Relaxed structures from a DFT study of these cases:
- the reaction Hf(NEtMe)4 → C12H31HfN4* + H* (by C-H scission; Hf(NEtMe)4 = tetrakis(ethylmethylamido)hafnium) at a full inhibitor layer of aniline (bound by aniline → C6H6N* + ½ H2; 2.0 per nm²), less one molecule per cell, on bare W(110)
- tetrakis(ethylmethylamido)hafnium adsorbed on a full inhibitor layer of aniline (bound by aniline → C6H6N* + ½ H2; 2.0 per nm²), less one molecule per cell, on bare W(110)
- the reaction Hf(NEtMe)4 → C12H31HfN4* + H* (by C-H scission; Hf(NEtMe)4 = tetrakis(ethylmethylamido)hafnium) at a full inhibitor layer of aniline (bound by aniline → C6H6N* + ½ H2; 2.0 per nm²) on bare W(110)
- tetrakis(ethylmethylamido)hafnium adsorbed on a full inhibitor layer of aniline (bound by aniline → C6H6N* + ½ H2; 2.0 per nm²) on bare W(110)

They can include metastable forms and reference structures, such as a clean host or a free molecule. Learned potentials proposed many of the starting structures, and made any amorphous part.

A slab (C24H44HfN6W84), relaxed in r2SCAN+rVV10 with the first 42 atoms held:
159
Lattice="12.9382 0 0 -5.9863 11.47 0 0 0 27.5" pbc="T T F"
W 3.862 0.273 6
W 11.586 0.819 6
W 6.373 1.365 6
W 1.159 1.912 6
W 8.883 2.458 6
W 3.669 3.004 6
W -1.545 3.55 6
W 6.179 4.096 6
W 0.965 4.643 6
W 8.69 5.189 6
W 3.476 5.735 6
W -1.738 6.281 6
W 5.986 6.827 6
W 0.772 7.374 6
W 8.497 7.92 6
W 3.283 8.466 6
W -1.931 9.012 6
W 5.793 9.558 6
W 0.579 10.104 6
W -4.635 10.651 6
W 3.09 11.197 6
W 0 0 8.235
W 7.724 0.546 8.235
W 2.51 1.092 8.235
W 10.235 1.639 8.235
W 5.021 2.185 8.235
W -0.193 2.731 8.235
W 7.531 3.277 8.235
W 2.317 3.823 8.235
W 10.042 4.37 8.235
W 4.828 4.916 8.235
W -0.386 5.462 8.235
W 7.338 6.008 8.235
W 2.124 6.554 8.235
W -3.09 7.101 8.235
W 4.635 7.647 8.235
W -0.579 8.193 8.235
W 7.145 8.739 8.235
W 1.931 9.285 8.235
W -3.283 9.832 8.235
W 4.441 10.378 8.235
W -0.772 10.924 8.235
W 6.376 1.341 10.432
W 8.873 2.464 10.437
W 6.185 4.079 10.438
W 0.937 4.637 10.449
W 8.695 5.205 10.448
W 3.867 0.287 10.468
W 11.594 0.824 10.47
W 1.173 1.914 10.494
W 3.678 3.019 10.498
W -1.568 3.538 10.463
W 3.458 5.746 10.49
W -1.736 6.288 10.479
W 5.964 6.816 10.479
W 0.784 7.406 10.492
W 8.489 7.918 10.455
W 3.288 8.491 10.501
W -1.931 9.014 10.477
W 5.795 9.569 10.495
W 0.574 10.073 10.507
W -4.617 10.661 10.464
W 3.089 11.186 10.507
W 7.523 3.268 12.508
W 7.655 0.556 12.596
W -0.408 5.449 12.604
W 7.359 5.984 12.632
W 2.131 6.627 12.614
W -3.16 7.098 12.635
W 7.18 8.674 12.594
W -3.249 9.837 12.59
W -0.78 10.905 12.623
W 2.573 1.073 12.703
W 10.191 1.655 12.684
W 5.03 2.149 12.669
W -0.164 2.745 12.727
W 2.263 3.934 12.707
W 10.057 4.353 12.682
W 4.986 4.885 12.742
W 4.675 7.641 12.669
W 4.485 10.393 12.709
W -5.898 11.439 12.717
W -0.642 8.197 12.818
W 1.923 9.34 12.884
H -2.171 5.736 13.653
N 3.825 1.758 14.394
N 10.121 3.014 14.432
C 4.221 5.97 14.547
C -0.113 6.704 14.547
C 11.185 2.089 14.602
C 2.837 5.374 14.584
C 10.701 0.691 14.696
C 3.922 3.147 14.666
C 5.723 11.101 14.712
H 8.281 0.392 14.849
C 0.55 1.35 14.807
C 2.703 3.917 14.804
H -0.412 5.665 14.828
H 4.315 7.035 14.84
C -0.379 2.481 14.873
C 5.213 3.741 14.89
C 5.365 5.158 14.938
H -3.179 7.235 14.873
N -1.068 7.711 14.916
C -5.846 11.453 14.944
H 9.312 2.794 15.006
H 0.849 6.899 15.009
H 4.246 1.097 15.059
H 1.567 1.559 15.12
H 6.055 3.101 15.139
H 5.441 10.12 15.09
H 2.136 5.912 15.222
N 1.922 9.79 15.185
H 6.265 5.612 15.343
H 9.894 0.573 15.398
H -5.164 10.725 15.354
H 6.744 0.072 15.501
H 1.966 3.572 15.528
Hf -0.187 9.538 15.546
H -3.059 10.138 15.481
H -0.178 3.29 15.571
C -2.326 7.338 15.587
C 1.813 11.205 15.602
H 2.781 7.971 15.713
H 3.919 9.301 15.729
H -2.203 5.186 15.856
C 2.891 9.022 15.969
H -2.62 8.192 16.205
H 2.546 0.177 16.272
C -2.805 10.762 16.349
N -1.391 11.094 16.295
C -2.274 6.097 16.453
H 5.767 1.298 16.764
H 1.24 7.057 16.914
C 8.276 0.096 17.005
H 3.4 2.115 17.045
H 9.741 6.036 17.033
H 2.73 9.128 17.043
H -1.435 6.141 17.148
H 8.128 1.166 17.166
H 3.347 11.348 17.154
C 5.023 0.659 17.257
H -3.11 10.225 17.262
N 0.043 8.713 17.479
C 3.936 1.567 17.822
C 0.815 7.524 17.801
H 1.721 11.024 17.762
H 5.546 0.202 18.108
H 0.19 6.763 18.296
H 3.207 1.012 18.415
H -1.441 9.877 18.373
H 4.406 2.303 18.477
H 1.653 7.727 18.482
C -0.781 9.053 18.633
H -1.436 8.197 18.881
H 0.68 10.261 19.698
C -0.004 9.432 19.895
H 0.582 8.598 20.283
H -0.696 9.743 20.681

A slab (C24H44HfN6W84), relaxed in r2SCAN+rVV10 with the first 42 atoms held:
159
Lattice="12.9382 0 0 -5.9863 11.47 0 0 0 27.5" pbc="T T F"
W 3.862 0.273 6
W 11.586 0.819 6
W 6.373 1.365 6
W 1.159 1.912 6
W 8.883 2.458 6
W 3.669 3.004 6
W -1.545 3.55 6
W 6.179 4.096 6
W 0.965 4.643 6
W 8.69 5.189 6
W 3.476 5.735 6
W -1.738 6.281 6
W 5.986 6.827 6
W 0.772 7.374 6
W 8.497 7.92 6
W 3.283 8.466 6
W -1.931 9.012 6
W 5.793 9.558 6
W 0.579 10.104 6
W -4.635 10.651 6
W 3.09 11.197 6
W 0 0 8.235
W 7.724 0.546 8.235
W 2.51 1.092 8.235
W 10.235 1.639 8.235
W 5.021 2.185 8.235
W -0.193 2.731 8.235
W 7.531 3.277 8.235
W 2.317 3.823 8.235
W 10.042 4.37 8.235
W 4.828 4.916 8.235
W -0.386 5.462 8.235
W 7.338 6.008 8.235
W 2.124 6.554 8.235
W -3.09 7.101 8.235
W 4.635 7.647 8.235
W -0.579 8.193 8.235
W 7.145 8.739 8.235
W 1.931 9.285 8.235
W -3.283 9.832 8.235
W 4.441 10.378 8.235
W -0.772 10.924 8.235
W 6.381 1.338 10.43
W 8.877 2.467 10.446
W 6.186 4.079 10.443
W 0.938 4.636 10.447
W 8.482 7.92 10.449
W 3.866 0.287 10.466
W 11.591 0.828 10.479
W 1.169 1.913 10.494
W 3.677 3.018 10.491
W -1.57 3.547 10.472
W 8.694 5.201 10.454
W 3.463 5.743 10.486
W -1.736 6.293 10.467
W 5.964 6.816 10.482
W 0.788 7.403 10.488
W 3.291 8.49 10.501
W -1.931 9.018 10.475
W 5.795 9.57 10.497
W 0.574 10.071 10.507
W -4.618 10.663 10.468
W 3.09 11.182 10.504
W 7.505 3.239 12.52
W 7.668 0.551 12.594
W -0.444 5.453 12.593
W 7.365 6.006 12.641
W 2.143 6.62 12.604
W -3.125 7.089 12.598
W 7.173 8.685 12.597
W -3.249 9.849 12.59
W -0.773 10.908 12.626
W 2.571 1.067 12.699
W 10.196 1.636 12.692
W 5.037 2.156 12.651
W -0.164 2.753 12.728
W 2.263 3.926 12.704
W 10.102 4.366 12.713
W 4.964 4.885 12.744
W 4.682 7.639 12.67
W 4.486 10.388 12.711
W -5.901 11.447 12.728
W -0.63 8.196 12.812
W 1.921 9.309 12.895
H 8.259 4.582 13.674
N 3.825 1.769 14.375
N 10.178 3.072 14.436
C 4.183 5.978 14.544
H -2.843 6.485 14.548
C -0.237 6.686 14.531
C 11.219 2.119 14.602
C 2.802 5.375 14.572
C 10.703 0.741 14.728
C 3.911 3.161 14.658
C 5.703 11.126 14.731
H 8.329 0.297 14.84
C 0.567 1.337 14.82
C 2.682 3.916 14.803
H -0.641 5.658 14.752
H 4.273 7.046 14.829
C -0.338 2.489 14.872
C 5.192 3.765 14.905
N -1.159 7.735 14.891
H 4.256 1.12 15.03
H 9.36 2.87 15.007
C 5.325 5.177 14.956
H 0.706 6.799 15.047
C -5.857 11.452 14.96
H 1.588 1.525 15.134
H 6.041 3.132 15.143
H 5.399 10.151 15.108
H 2.085 5.916 15.19
H -3.181 8.139 15.197
N 1.907 9.717 15.192
C -2.492 7.296 15.269
H 6.761 0.024 15.439
H 9.904 0.653 15.448
H 6.22 5.645 15.35
H -5.177 10.71 15.354
H 1.955 3.563 15.531
H -0.129 3.297 15.57
Hf -0.195 9.516 15.628
C 1.821 11.139 15.587
H 2.743 7.894 15.736
H 3.896 9.214 15.758
C 2.862 8.944 15.988
H -2.871 9.763 16.165
H -3.341 11.452 16.252
N -1.267 11.098 16.478
C -2.595 6.614 16.623
H 5.897 1.343 16.696
H -1.959 5.726 16.664
C -2.654 10.708 16.676
H 9.311 6.296 16.787
H 1.143 6.882 16.789
H 4.177 1.612 16.899
C 8.249 0.037 16.998
C 4.992 0.908 17.131
H 8.129 1.113 17.143
H 2.685 9.051 17.061
H 3.309 11.26 17.179
H -2.299 7.293 17.423
N 0.083 8.577 17.493
C 0.71 7.282 17.701
H -2.919 10.569 17.734
H 1.658 10.991 17.745
H -0.016 6.54 18.07
H 1.526 7.327 18.433
H -1.109 9.888 18.58
C 5.137 0.902 18.652
C -0.537 8.983 18.75
H 5.992 0.316 18.985
H 5.274 1.929 18.997
H 4.243 0.511 19.143
H -1.256 8.209 19.076
H 1.235 9.904 19.62
C 0.432 9.222 19.91
H 0.891 8.3 20.266
H -0.102 9.667 20.753
